Relaxed structures from a DFT study of an O vacancy holding one H in amorphous InGaZnO4 of low density (5.53 g/cm³)

They can include metastable forms and reference structures, such as a clean host or a free molecule. Learned potentials proposed many of the starting structures, and made any amorphous part.

A periodic cell (Ga24HIn24O95Zn24, charge +1), relaxed in r2SCAN:
168
Lattice="13.157 0 0 0 13.157 0 0 0 13.157" pbc="T T T"
O 10.586 9.74 0.008
O 7.923 12.25 0.163
Zn 3.598 12.927 0.323
O 8.744 4.874 0.369
In 4.883 8.4 0.4
Zn 0.42 13.138 0.417
O 2.66 4.816 0.563
O 3.289 1.632 0.714
O 6.424 1.666 0.685
In 2.272 10.214 0.744
Ga 9.483 13.119 0.694
Zn 4.922 2.808 0.788
In 7.906 3.055 0.795
O 10.867 6.754 0.829
Zn 9.542 8.314 0.885
Ga 12.091 10.198 1.023
In 6.247 11.408 1.069
In 6.998 6.187 1.184
O 0.663 6.286 1.474
O 3.188 8.475 1.521
O 4.097 11.47 1.513
O 12.435 11.942 1.479
O 5.895 4.412 1.691
Ga 13.103 2.576 1.799
O 11.431 3.205 1.92
In 10.153 5.048 1.999
O 5.904 7.733 2.22
O 10.002 0.34 2.344
O 0.797 0.978 2.321
Ga 1.975 5.277 2.26
Zn 12.333 7.181 2.289
Zn 2.546 1.925 2.519
O 11.949 9.083 2.521
O 1.464 10.709 2.603
O 1.325 3.563 2.716
O 8.4 6.281 2.706
O 9.101 8.949 2.688
O 8.759 3.502 2.803
Zn 10.195 2.147 3.002
O 6.693 10.738 2.961
O 4.257 2.756 3.138
Ga 4.861 4.522 3.235
O 3.5 5.778 3.18
O 11.546 5.726 3.419
In 3.994 7.988 3.384
Zn 3.633 11.832 3.391
In 0.249 12.322 3.357
In 7.358 8.444 3.663
Ga 10.556 9.372 3.726
O 5.017 13.123 3.994
O 1.955 7.942 4.12
Zn 9.946 12.729 4.116
Ga 1.77 9.792 4.17
Ga 6.603 12.088 4.204
In 7.982 5.05 4.295
O 3.606 10.072 4.327
O 2.132 12.653 4.391
O 8.018 0.009 4.56
Ga 4.647 1.664 4.621
O 10.133 10.904 4.638
O 5.856 4.984 4.73
O 5.555 8.282 4.848
O 12.063 13.004 4.849
O 10.178 1.657 4.889
Zn 1.487 3.308 4.89
Ga 12.299 4.887 4.861
O 1.024 5.22 5.05
O 12.701 3.034 5.159
O 11.049 8.413 5.224
O 0.397 10.455 5.156
O 2.882 2.033 5.338
O 8.069 7.005 5.288
In 8.211 1.784 5.603
Ga 1.866 6.807 5.571
O 6 2.167 5.702
Zn 4.921 9.967 5.749
O 6.432 11.108 5.733
Ga 11.822 1.502 5.799
Zn 5.478 6.649 5.802
O 8.242 3.853 5.936
Ga 2.203 0.396 5.96
Zn 12.699 8.976 6.056
O 11.468 5.666 6.29
O 3.537 6.546 6.302
In 9.873 7.064 6.327
Zn 12.885 11.895 6.315
Zn 10.118 10.456 6.469
O 0.676 7.62 6.708
O 0.569 0.433 6.837
In 6.341 3.895 6.826
Zn 7.205 12.228 7.022
O 8.156 0.837 7.488
O 11.938 10.577 7.469
O 3.091 0.019 7.564
O 11.199 1.465 7.593
O 5.928 5.862 7.589
O 9.706 8.827 7.618
O 4.407 10.279 7.623
O 8.794 11.313 7.725
In 12.988 5.997 7.771
O 6.936 8.571 8.028
O 8.978 6.063 8.094
Zn 9.7 0.01 8.28
In 3.634 6.069 8.32
Ga 4.294 12.002 8.31
O 5.933 12.8 8.389
Ga 7.322 6.765 8.46
O 6.585 2.97 8.626
O 1.623 5.629 8.615
Ga 8.369 9.726 8.562
O 0.669 2.646 8.742
Ga 11.974 2.69 8.752
O 11.685 4.5 8.793
O 11.645 7.167 8.834
Zn 11.308 9 8.756
Ga 5.281 9.143 8.755
In 1.504 0.769 8.874
Ga 6.906 1.152 8.985
Ga 10.456 5.805 9.18
Zn 12.274 11.563 9.185
O 3.86 4.309 9.367
O 4.065 7.878 9.361
Zn 1.872 3.961 9.545
O 0.689 12.31 9.797
O 10.625 12.405 9.774
O 3.682 11.782 10.073
O 6.082 9.909 10.185
O 8.2 0.652 10.297
O 7.146 6.889 10.279
In 5.49 3.5 10.367
O 8.883 9.669 10.356
O 11.871 9.875 10.42
O 11.467 2.312 10.518
O 1.487 9.289 10.499
O 5.696 1.409 10.562
O 2.579 1.491 10.622
Zn 4.123 0.39 10.81
Ga 2.994 8.301 10.827
Zn 1.896 11.291 10.855
O 10.044 5.931 10.969
In 10.111 0.93 11.101
O 1.073 4.157 11.417
In 7.34 8.719 11.411
Ga 13.097 8.927 11.436
Zn 4.967 10.847 11.421
In 10.246 10.868 11.41
O 7.079 3.849 11.649
In 8.096 5.585 11.611
O 2.858 6.663 11.692
O 12.769 7.108 11.708
Zn 12.531 3.205 11.781
In 7.011 0.655 12.095
O 4.278 3.66 12.148
O 3.647 9.489 12.118
In 2.306 2.68 12.323
Ga 11.274 6.174 12.298
O 5.22 12.533 12.383
O 10.654 12.598 12.498
H 11.881 4.646 12.578
Ga 4.022 5.434 12.584
In 1.114 5.94 12.593
O 5.455 6.512 12.826
O 1.915 12.069 12.771
O 9.07 1.59 12.905
O 8.129 7.466 12.908
O 6.293 9.763 12.931
O 0.301 2.055 13.132
O 0.345 9.572 13.123

A periodic cell (Ga24HIn24O95Zn24, charge +1), relaxed in HSE06:
168
Lattice="13.157 0 0 0 13.157 0 0 0 13.157" pbc="T T T"
O 10.576 9.763 0.036
O 7.92 12.273 0.099
Zn 3.573 12.942 0.304
O 8.729 4.889 0.377
In 4.886 8.432 0.413
Zn 0.407 13.139 0.406
O 6.443 1.697 0.641
O 2.658 4.841 0.557
O 3.306 1.663 0.681
Zn 4.94 2.841 0.722
Ga 9.468 13.124 0.671
In 7.93 3.058 0.757
O 10.838 6.745 0.838
In 2.265 10.24 0.777
Zn 9.526 8.335 0.904
Ga 12.09 10.208 1.049
In 6.222 11.465 1.013
In 6.959 6.173 1.147
O 0.658 6.29 1.468
O 3.208 8.517 1.534
O 4.045 11.496 1.498
O 12.44 11.951 1.493
O 5.867 4.418 1.666
Ga 13.111 2.58 1.786
O 11.44 3.204 1.922
In 10.148 5.039 1.995
O 5.902 7.718 2.212
O 9.971 0.334 2.324
O 0.82 0.99 2.308
Ga 1.975 5.29 2.255
Zn 12.316 7.173 2.281
Zn 2.565 1.966 2.479
O 11.908 9.074 2.526
O 1.422 10.686 2.628
O 1.323 3.574 2.695
O 8.31 6.254 2.718
O 9.075 8.914 2.739
O 8.77 3.509 2.78
O 6.664 10.925 2.883
Zn 10.197 2.132 2.987
O 4.229 2.792 3.179
Ga 4.852 4.539 3.217
O 3.499 5.798 3.169
In 0.277 12.349 3.348
O 11.514 5.72 3.422
In 4.019 8.01 3.38
Zn 3.677 11.851 3.398
In 7.426 8.157 3.685
Ga 10.538 9.377 3.747
O 4.987 0.04 4.011
Zn 9.909 12.72 4.093
O 2.011 7.964 4.159
Ga 1.812 9.816 4.197
Ga 6.58 12.177 4.175
In 7.983 4.966 4.291
O 3.652 10.075 4.309
O 2.137 12.624 4.404
O 8.013 0.058 4.554
O 10.164 10.918 4.65
Ga 4.625 1.716 4.663
O 5.872 4.981 4.697
O 5.6 8.228 4.844
O 12.103 13.013 4.84
O 10.178 1.65 4.878
Zn 1.48 3.308 4.89
Ga 12.302 4.887 4.851
O 1.023 5.226 4.999
O 12.695 3.04 5.161
O 0.456 10.424 5.224
O 8.145 6.89 5.309
O 11.03 8.437 5.263
O 2.859 2.03 5.369
In 8.225 1.773 5.635
Ga 1.869 6.793 5.566
O 5.991 2.2 5.733
Zn 4.99 9.953 5.719
O 6.402 11.192 5.699
Ga 11.816 1.5 5.779
Zn 5.418 6.595 5.803
O 8.249 3.821 5.949
Ga 2.209 0.377 5.965
Zn 12.718 8.957 6.063
O 11.494 5.665 6.29
O 3.517 6.497 6.329
Zn 12.898 11.879 6.307
In 9.909 7.045 6.365
Zn 10.133 10.422 6.479
O 0.676 7.581 6.71
O 0.591 0.4 6.856
In 6.369 3.893 6.858
Zn 7.2 12.217 7.036
O 8.158 0.825 7.5
O 11.936 10.572 7.491
O 3.104 0.007 7.566
O 11.205 1.457 7.574
O 5.949 5.847 7.59
O 4.444 10.267 7.607
O 9.709 8.803 7.651
O 8.788 11.288 7.72
In 12.986 5.984 7.785
O 6.944 8.565 8.039
O 8.989 6.049 8.115
In 3.607 6.064 8.343
Ga 4.305 11.984 8.294
Zn 9.7 13.139 8.277
O 5.935 12.799 8.411
Ga 7.334 6.761 8.46
O 6.608 2.971 8.647
O 1.613 5.59 8.606
Ga 8.378 9.714 8.58
Ga 11.971 2.671 8.743
O 0.66 2.612 8.758
O 11.679 4.481 8.777
O 11.646 7.146 8.84
Zn 11.324 8.987 8.774
Ga 5.28 9.125 8.755
In 1.507 0.746 8.863
Ga 6.912 1.153 8.988
Ga 10.464 5.782 9.193
Zn 12.269 11.554 9.207
O 3.875 4.304 9.35
O 4.043 7.875 9.354
Zn 1.879 3.926 9.532
O 0.685 12.314 9.802
O 10.614 12.398 9.785
O 3.684 11.781 10.058
O 6.063 9.885 10.19
O 8.202 0.677 10.303
O 7.173 6.906 10.278
In 5.498 3.512 10.363
O 8.862 9.694 10.38
O 11.859 9.865 10.449
O 11.449 2.308 10.51
O 1.477 9.289 10.515
O 5.699 1.428 10.564
O 2.581 1.494 10.607
Zn 4.132 0.396 10.765
Ga 2.987 8.306 10.833
Zn 1.895 11.294 10.854
O 10.061 5.9 10.983
In 10.111 0.922 11.096
O 1.075 4.15 11.418
In 7.328 8.729 11.418
Zn 4.949 10.844 11.412
In 10.243 10.865 11.428
Ga 13.099 8.938 11.467
O 7.063 3.906 11.648
In 8.111 5.61 11.608
O 2.826 6.663 11.674
O 12.766 7.121 11.742
Zn 12.537 3.186 11.764
In 7.007 0.66 12.072
O 4.26 3.694 12.118
O 3.641 9.484 12.12
In 2.308 2.679 12.298
Ga 11.278 6.177 12.314
O 5.212 12.541 12.375
O 10.649 12.601 12.489
H 11.912 4.662 12.605
Ga 4.001 5.461 12.569
In 1.104 5.928 12.592
O 5.421 6.547 12.821
O 1.9 12.07 12.768
O 9.095 1.608 12.895
O 8.112 7.472 12.911
O 6.285 9.779 12.928
O 0.308 2.057 13.125
O 0.34 9.589 13.145

A periodic cell (Ga24HIn24O95Zn24, net moment 1 μB), relaxed in r2SCAN:
168
Lattice="13.157 0 0 0 13.157 0 0 0 13.157" pbc="T T T"
O 0.229 9.531 0.078
O 10.487 9.87 0.23
O 9.243 4.683 0.284
In 6.779 12.359 0.391
Zn 3.431 12.894 0.355
O 6.725 1.363 0.462
O 2.686 4.778 0.474
Ga 10.049 13.099 0.507
O 3.578 1.658 0.742
Zn 5.368 2.727 0.738
In 2.167 10.148 0.784
O 10.816 6.995 0.936
Zn 9.407 8.476 1.053
Ga 12.052 10.198 1.204
In 6.578 6.42 1.28
O 0.758 6.39 1.394
In 5.209 9.857 1.38
O 3.465 8.657 1.531
O 3.741 11.447 1.605
O 12.294 11.992 1.553
O 11.532 2.923 1.746
O 5.728 4.473 1.685
Ga 0.109 2.393 1.767
In 9.919 5.421 2.143
O 9.886 0.379 2.213
Ga 1.997 5.279 2.158
O 6.501 11.412 2.237
Zn 12.431 7.238 2.284
O 5.955 8.104 2.384
O 1.013 1.001 2.548
Zn 2.705 1.955 2.461
O 1.363 3.581 2.62
O 11.878 9.081 2.686
O 1.214 10.562 2.652
O 8.025 6.275 2.769
Zn 10.093 2.178 2.936
O 9.028 8.928 2.939
O 3.482 5.786 3.16
O 4.226 2.774 3.326
O 9.211 3.829 3.255
Ga 4.826 4.497 3.285
In 0.255 12.36 3.326
O 11.603 5.793 3.355
In 3.914 7.935 3.414
Zn 3.458 11.835 3.472
Ga 10.528 9.391 3.921
Ga 6.426 12.246 3.874
In 7.433 8.102 3.951
Zn 9.772 12.692 4.005
O 4.79 13.153 4.018
O 1.877 7.886 4.139
Ga 1.662 9.756 4.247
O 7.845 0.104 4.306
O 3.545 9.992 4.31
In 7.995 4.96 4.477
O 1.997 12.388 4.603
O 10.043 1.459 4.765
Ga 4.462 1.635 4.778
Zn 1.383 3.205 4.753
Ga 12.239 4.848 4.79
O 5.815 4.977 4.793
O 10.092 10.966 4.777
O 12.573 2.978 4.865
O 12.135 13.006 4.851
O 5.511 8.156 4.969
O 0.961 5.123 5.051
O 0.339 10.288 5.344
O 6.415 11.05 5.292
O 2.681 1.914 5.381
O 8.211 6.829 5.462
O 10.912 8.468 5.479
Ga 11.685 1.506 5.626
In 8.123 1.715 5.575
Ga 1.757 6.723 5.561
Zn 4.91 9.936 5.692
O 5.875 2.08 5.784
Zn 5.293 6.571 5.95
Ga 2.055 0.282 6.079
O 8.132 3.713 6.086
O 11.448 5.49 6.307
Zn 12.628 8.921 6.336
Zn 12.751 11.803 6.322
O 3.389 6.449 6.382
In 9.949 6.976 6.626
Zn 9.988 10.315 6.607
In 6.184 3.859 6.809
O 0.607 7.481 6.764
Zn 7.009 12.07 6.785
O 0.524 0.164 7.081
O 8.066 0.616 7.336
O 11.199 1.671 7.374
O 3.111 0.058 7.604
O 4.471 10.29 7.563
O 11.819 10.474 7.577
O 5.837 5.787 7.688
O 8.443 11.099 7.744
In 12.933 5.873 7.825
O 9.527 8.753 7.835
O 6.804 8.406 8.074
O 8.899 5.876 8.238
Ga 4.262 11.993 8.314
O 5.933 12.723 8.306
In 3.455 6.129 8.432
Zn 9.254 12.775 8.442
O 0.857 2.623 8.49
Ga 12.154 2.664 8.52
O 6.513 2.895 8.544
Ga 7.255 6.634 8.585
O 11.414 7.067 8.629
Ga 6.88 1.103 8.846
Ga 5.189 9.096 8.757
Ga 8.137 9.593 8.769
O 1.495 5.635 8.85
In 1.494 0.672 8.993
O 11.705 4.41 8.978
Zn 11.055 8.893 9.022
O 3.83 4.298 9.294
Ga 10.392 5.662 9.316
Zn 12.286 11.398 9.263
O 3.945 7.918 9.421
Zn 1.919 3.85 9.518
O 10.462 12.079 9.741
O 8.464 0.939 10.022
O 0.622 12.245 9.978
O 3.678 11.822 10.054
O 12.028 1.812 10.185
In 5.457 3.505 10.244
O 6.039 9.852 10.169
O 7.175 6.829 10.404
O 5.868 1.411 10.53
O 1.416 9.236 10.526
O 8.745 9.521 10.53
O 2.688 1.518 10.639
O 11.722 9.801 10.572
In 10.451 0.721 10.801
Zn 4.272 0.406 10.869
Zn 1.97 11.205 10.918
Ga 2.979 8.341 10.991
O 10.046 5.956 11.093
O 7.287 3.811 11.3
O 1.158 4.019 11.408
Zn 4.942 10.831 11.447
Ga 13.064 8.954 11.51
Zn 12.883 2.747 11.557
In 7.093 8.625 11.597
In 10.038 10.824 11.579
O 2.843 6.63 11.68
O 12.74 7.139 11.68
In 7.593 1.801 11.801
In 8.077 5.608 11.868
O 4.483 3.7 12.131
O 3.483 9.695 12.121
In 2.545 2.701 12.396
Ga 11.244 6.341 12.435
O 5.012 12.532 12.396
O 11.355 12.685 12.359
In 1.069 5.859 12.484
O 9.596 1.583 12.592
Ga 4.09 5.494 12.586
O 5.594 6.467 12.649
O 8.712 12.166 12.739
H 12.09 4.954 12.797
O 1.782 12.023 12.782
O 6.404 10.147 12.886
In 10.7 3.303 13.001
O 0.525 1.85 13.133
O 8.064 7.456 13.122
Zn 0.069 12.865 13.103

A periodic cell (Ga24HIn24O95Zn24, net moment 1 μB), relaxed in HSE06:
168
Lattice="13.157 0 0 0 13.157 0 0 0 13.157" pbc="T T T"
O 0.22 9.552 0.079
O 9.311 4.691 0.248
O 10.47 9.887 0.237
O 6.714 1.358 0.436
In 6.762 12.359 0.38
Zn 3.422 12.905 0.361
O 2.685 4.802 0.466
Ga 10.011 13.093 0.503
O 3.586 1.682 0.724
Zn 5.377 2.746 0.717
In 2.158 10.165 0.802
O 10.801 6.986 0.924
Zn 9.404 8.472 1.046
Ga 12.041 10.209 1.205
In 6.556 6.433 1.254
O 0.759 6.388 1.398
In 5.215 9.886 1.426
O 3.478 8.702 1.545
O 3.738 11.464 1.615
O 12.313 11.989 1.575
O 5.73 4.487 1.671
Ga 0.131 2.389 1.758
O 11.547 2.882 1.753
In 9.903 5.419 2.127
O 9.866 0.365 2.205
Ga 2.005 5.283 2.153
O 6.493 11.452 2.241
Zn 12.41 7.228 2.265
Zn 2.726 1.979 2.444
O 5.955 8.103 2.383
O 1.038 1.007 2.546
O 1.372 3.586 2.608
O 8.008 6.254 2.734
O 11.859 9.08 2.674
O 1.224 10.569 2.674
Zn 10.088 2.164 2.938
O 9.017 8.911 2.942
O 3.495 5.802 3.142
O 9.188 3.821 3.21
Ga 4.837 4.512 3.272
O 11.584 5.775 3.332
In 0.281 12.377 3.326
O 4.217 2.804 3.35
In 3.926 7.945 3.406
Zn 3.473 11.852 3.486
In 7.435 8.055 3.926
Ga 10.516 9.392 3.911
Ga 6.416 12.285 3.881
O 4.788 0.04 4.013
Zn 9.739 12.685 3.99
O 1.921 7.903 4.157
O 7.836 0.137 4.302
Ga 1.698 9.771 4.26
O 3.576 10.002 4.309
In 7.996 4.937 4.448
O 2.008 12.392 4.615
O 10.05 1.445 4.765
Ga 4.465 1.667 4.796
Zn 1.383 3.208 4.752
Ga 12.242 4.853 4.768
O 5.839 4.977 4.769
O 10.095 10.968 4.764
O 12.574 2.989 4.877
O 12.188 13.014 4.865
O 0.961 5.134 5.021
O 5.531 8.147 4.962
O 6.394 11.105 5.303
O 2.682 1.919 5.397
O 8.249 6.801 5.413
O 0.396 10.275 5.383
Ga 1.774 6.716 5.55
O 10.91 8.488 5.479
Ga 11.693 1.502 5.616
In 8.14 1.704 5.596
Zn 4.936 9.931 5.694
O 5.877 2.103 5.8
Zn 5.296 6.551 5.932
Ga 2.08 0.28 6.092
O 8.148 3.7 6.058
O 11.451 5.521 6.27
Zn 12.647 8.907 6.312
Zn 12.798 11.794 6.328
O 3.399 6.425 6.373
In 9.949 6.977 6.604
Zn 10.016 10.309 6.598
O 0.62 7.464 6.749
In 6.23 3.86 6.819
Zn 7.009 12.067 6.818
O 0.577 0.123 7.119
O 8.062 0.618 7.352
O 11.232 1.647 7.364
O 3.151 0.059 7.606
O 4.503 10.284 7.575
O 11.832 10.468 7.598
O 5.877 5.779 7.665
O 8.459 11.081 7.744
In 12.93 5.867 7.788
O 9.552 8.737 7.831
O 6.812 8.407 8.122
O 8.917 5.897 8.229
Ga 4.279 11.983 8.327
O 5.947 12.718 8.348
In 3.433 6.115 8.412
Ga 12.147 2.643 8.532
Zn 9.226 12.756 8.476
O 0.843 2.562 8.568
O 6.531 2.909 8.559
Ga 7.265 6.625 8.596
O 11.447 7.062 8.623
O 1.493 5.572 8.769
Ga 5.173 9.073 8.774
Ga 8.178 9.566 8.762
Ga 6.879 1.114 8.86
O 11.704 4.407 8.906
In 1.54 0.634 9.007
Zn 11.129 8.899 8.971
O 3.848 4.314 9.29
Ga 10.417 5.663 9.289
Zn 12.277 11.401 9.301
O 3.89 7.905 9.382
Zn 1.933 3.829 9.51
O 10.445 12.073 9.778
O 8.454 0.933 10.039
O 0.616 12.256 10.006
O 3.659 11.836 10.051
O 11.917 1.884 10.222
In 5.463 3.521 10.245
O 5.925 9.775 10.247
O 7.174 6.796 10.413
O 5.867 1.44 10.535
O 1.351 9.219 10.488
O 8.666 9.54 10.547
O 2.706 1.523 10.65
O 11.685 9.786 10.588
In 10.427 0.705 10.832
Zn 4.29 0.403 10.865
Ga 2.918 8.343 10.95
Zn 1.96 11.191 10.94
O 10.075 5.934 11.067
O 7.274 3.826 11.33
O 1.172 4.029 11.411
Zn 12.912 2.743 11.544
Ga 13.037 8.95 11.524
Zn 4.884 10.811 11.494
In 7.034 8.595 11.612
In 9.999 10.8 11.581
O 2.801 6.643 11.66
O 12.731 7.137 11.716
In 7.588 1.818 11.798
In 8.13 5.601 11.846
O 4.476 3.744 12.115
O 3.37 9.711 12.089
In 2.56 2.719 12.384
Ga 11.241 6.306 12.439
O 5.002 12.527 12.401
O 11.334 12.693 12.386
In 1.059 5.858 12.495
O 9.571 1.584 12.603
Ga 4.064 5.532 12.563
O 5.526 6.553 12.669
O 8.687 12.156 12.735
H 12.112 4.932 12.803
O 1.773 12.03 12.805
O 6.371 10.129 12.915
In 10.72 3.261 13.024
O 0.545 1.862 13.13
O 8.054 7.431 13.103
Zn 0.058 12.867 13.119

A periodic cell (Ga24HIn24O95Zn24, charge -1), relaxed in r2SCAN:
168
Lattice="13.157 0 0 0 13.157 0 0 0 13.157" pbc="T T T"
O 8.153 7.674 0.05
O 0.371 9.598 0.097
O 8.764 4.796 0.218
O 10.597 9.851 0.226
Zn 3.628 12.899 0.251
In 5.021 8.481 0.416
Zn 0.361 13.11 0.369
O 3.352 1.614 0.637
Ga 9.548 0.002 0.668
Zn 4.993 2.769 0.675
O 2.687 4.926 0.674
O 6.455 1.516 0.772
In 2.339 10.236 0.772
In 6.365 11.538 0.8
In 7.88 3.018 0.898
O 10.881 6.824 0.897
In 7.095 6.133 0.965
Zn 9.55 8.444 1.098
Ga 12.145 10.215 1.201
O 4.113 11.465 1.447
O 3.273 8.484 1.479
O 5.977 4.352 1.6
O 0.648 6.303 1.611
O 12.46 11.978 1.573
Ga 0.011 2.555 1.776
O 11.486 3.179 1.875
In 10.174 5.034 1.89
O 5.967 7.691 2.206
O 0.899 0.969 2.268
O 9.864 0.325 2.383
Zn 2.646 1.926 2.442
Ga 1.975 5.319 2.424
Zn 12.293 7.199 2.386
O 1.485 10.685 2.642
O 1.404 3.521 2.658
O 8.348 6.183 2.663
O 11.955 9.103 2.701
O 6.906 11.113 2.657
O 8.839 3.483 2.796
O 9.152 8.927 2.942
Zn 10.286 2.12 2.991
O 4.299 2.787 3.138
Ga 4.968 4.533 3.167
O 3.606 5.785 3.199
In 4.076 7.978 3.343
O 11.469 5.694 3.416
Zn 3.746 11.842 3.352
In 0.372 12.363 3.373
In 7.496 8.014 3.721
O 5.06 0.048 3.927
Ga 10.595 9.391 3.978
O 2.057 7.968 4.135
Ga 6.668 12.206 4.053
Ga 1.844 9.809 4.227
Zn 10.009 12.701 4.174
In 8.139 4.967 4.335
O 3.706 10.069 4.258
O 2.244 12.68 4.386
Ga 4.691 1.708 4.627
O 5.967 4.961 4.678
O 1.103 5.277 4.696
O 8.084 13.144 4.736
Zn 1.57 3.303 4.783
Ga 12.348 4.872 4.798
O 12.132 13.052 4.782
O 10.286 1.682 4.872
O 5.627 8.161 4.858
O 10.2 10.938 4.878
O 12.815 3.039 5.045
O 8.305 6.845 5.333
O 0.547 10.455 5.308
O 2.944 2.066 5.377
Ga 1.837 6.803 5.535
O 11.078 8.46 5.495
O 6.428 11.13 5.521
In 8.376 1.775 5.699
O 6.055 2.143 5.725
Zn 5.03 9.902 5.676
Ga 11.944 1.553 5.81
Zn 5.375 6.539 5.809
Ga 2.23 0.425 5.96
O 8.309 3.805 6.004
O 11.569 5.514 6.294
O 3.469 6.443 6.319
Zn 12.821 11.948 6.291
Zn 12.737 9.094 6.351
In 9.997 7.051 6.619
O 0.663 7.558 6.705
Zn 10.075 10.347 6.734
O 0.565 0.523 6.773
In 6.381 3.87 6.817
Zn 7.173 12.26 6.823
O 11.934 10.69 7.45
O 8.166 0.813 7.532
O 11.271 1.687 7.533
O 4.435 10.247 7.538
O 5.828 5.757 7.6
O 3.019 13.122 7.589
O 8.525 11.246 7.826
In 12.911 6.023 7.865
O 6.793 8.363 7.943
O 9.484 8.838 7.89
O 8.878 5.927 8.097
Ga 4.288 11.963 8.242
O 5.893 12.828 8.232
In 3.585 6.04 8.351
Ga 7.247 6.628 8.527
O 11.297 7.108 8.511
Zn 9.312 12.866 8.619
O 6.579 3.004 8.667
O 1.566 5.698 8.713
Ga 5.228 9.057 8.683
Ga 8.039 9.711 8.727
O 0.705 2.676 8.783
Ga 11.997 2.778 8.773
In 1.4 0.741 8.872
Ga 6.848 1.161 8.909
O 11.737 4.577 9.052
Zn 12.195 11.325 9.258
O 3.785 4.277 9.401
Ga 10.251 5.668 9.383
O 4 7.876 9.373
Zn 1.801 4.025 9.62
Zn 10.582 8.538 9.6
O 0.631 12.226 9.749
O 10.568 12.296 9.908
O 6.321 9.85 9.952
O 3.759 11.663 10.028
O 8.242 0.714 10.225
In 5.398 3.443 10.385
O 7.151 6.592 10.361
O 5.639 1.34 10.459
O 11.575 2.262 10.537
O 8.932 9.601 10.473
O 2.548 1.371 10.642
O 1.484 9.329 10.573
O 11.768 9.812 10.604
Zn 4.107 0.287 10.767
Zn 1.918 11.314 10.828
O 10.146 6.909 10.893
Ga 2.98 8.305 10.881
In 10.192 0.93 11.115
In 8.506 4.614 11.124
Zn 5.154 10.755 11.289
In 7.482 8.384 11.427
O 1.057 4.193 11.519
Ga 13.121 8.999 11.556
In 10.151 10.93 11.639
O 2.819 6.661 11.704
Zn 12.469 3.322 11.814
O 6.971 3.394 11.805
O 12.859 7.177 11.811
In 7.066 0.843 12.015
O 3.74 9.499 12.079
O 4.21 3.699 12.159
In 2.269 2.63 12.288
Ga 11.198 6.46 12.283
O 5.3 12.52 12.294
H 11.646 4.805 12.37
Ga 3.996 5.489 12.638
O 10.869 12.711 12.577
In 1.12 5.973 12.735
O 6.359 9.799 12.714
O 1.91 12.07 12.743
O 5.442 6.558 12.805
O 9.115 1.641 12.903
O 8.143 12.235 12.973
O 0.286 2.05 13.101
